Relaxed crystal structures

NaAg5I6 (P3m1), relaxed in HSE06+D3:
{"group": "P3m1", "cell": {"a": 4.565, "c": 21.135}, "sites": [["Na", "1a", 0, 0, 0], ["Ag", "1a", 0, 0, 0.3331], ["Ag", "1b", "1/3", "2/3", 0.2488], ["Ag", "1b", "1/3", "2/3", 0.5795], ["Ag", "1b", "1/3", "2/3", 0.9097], ["Ag", "1c", "2/3", "1/3", 0.6637], ["I", "1a", 0, 0, 0.1967], ["I", "1a", 0, 0, 0.8593], ["I", "1b", "1/3", "2/3", 0.0488], ["I", "1b", "1/3", "2/3", 0.3847], ["I", "1b", "1/3", "2/3", 0.7153], ["I", "1c", "2/3", "1/3", 0.5273]]}

TlAgI2 (I4/mcm), relaxed in HSE06+D3:
{"group": "I4/mcm", "cell": {"a": 8.172, "c": 7.574}, "sites": [["Tl", "4a", 0, 0, 0.25], ["Ag", "4b", 0, 0.5, 0.25], ["I", "8h", 0.1843, 0.6843, 0]]}

Ag2HgI4 (I-4), relaxed in HSE06+D3:
{"group": "I-4", "cell": {"a": 6.273, "c": 12.428}, "sites": [["Hg", "2a", 0, 0, 0], ["Ag", "2b", 0, 0, 0.5], ["Ag", "2c", 0, 0.5, 0.25], ["I", "8g", 0.2734, 0.225, 0.1364]]}

AgAu3I4 (C2/m), relaxed in HSE06+D3:
{"group": "C2/m", "cell": {"a": 6.182, "b": 5.976, "c": 13.532, "beta": 88.24}, "sites": [["Ag", "2a", 0, 0, 0], ["Au", "2b", 0, 0.5, 0], ["Au", "4f", 0.25, 0.25, 0.5], ["I", "4i", 0.256, 0, 0.1578], ["I", "4i", 0.2433, 0, 0.6576]]}

AgHgI (F-43m), relaxed in HSE06+D3:
{"group": "F-43m", "cell": {"a": 7.045}, "sites": [["I", "4a", 0, 0, 0], ["Hg", "4b", 0.5, 0.5, 0.5], ["Ag", "4c", 0.25, 0.25, 0.25]]}

Ag3SI (R3), relaxed in HSE06+D3:
{"group": "R3", "cell": {"a": 6.827, "c": 8.298}, "sites": [["I", "3a", 0, 0, 0], ["S", "3a", 0, 0, 0.5471], ["Ag", "9b", 0.2083, 0.2794, 0.3195]]}

AgAu5I6 (C2/m), relaxed in HSE06+D3:
{"group": "C2/m", "cell": {"a": 6.191, "b": 5.95, "c": 20.375, "beta": 88.84}, "sites": [["Ag", "2a", 0, 0, 0], ["Au", "2b", 0, 0.5, 0], ["Au", "8j", 0.2599, 0.2492, 0.3327], ["I", "4i", 0.2601, 0, 0.1048], ["I", "4i", 0.2541, 0, 0.4379], ["I", "4i", 0.764, 0, 0.2279]]}

AgAu4I5 (I-42m), relaxed in HSE06+D3:
{"group": "I-42m", "cell": {"a": 4.198, "c": 34.681}, "sites": [["Ag", "2a", 0, 0, 0], ["I", "2b", 0, 0, 0.5], ["I", "4e", 0, 0, 0.0891], ["I", "4e", 0, 0, 0.2867], ["Au", "8i", 0.252, 0.252, 0.151]]}
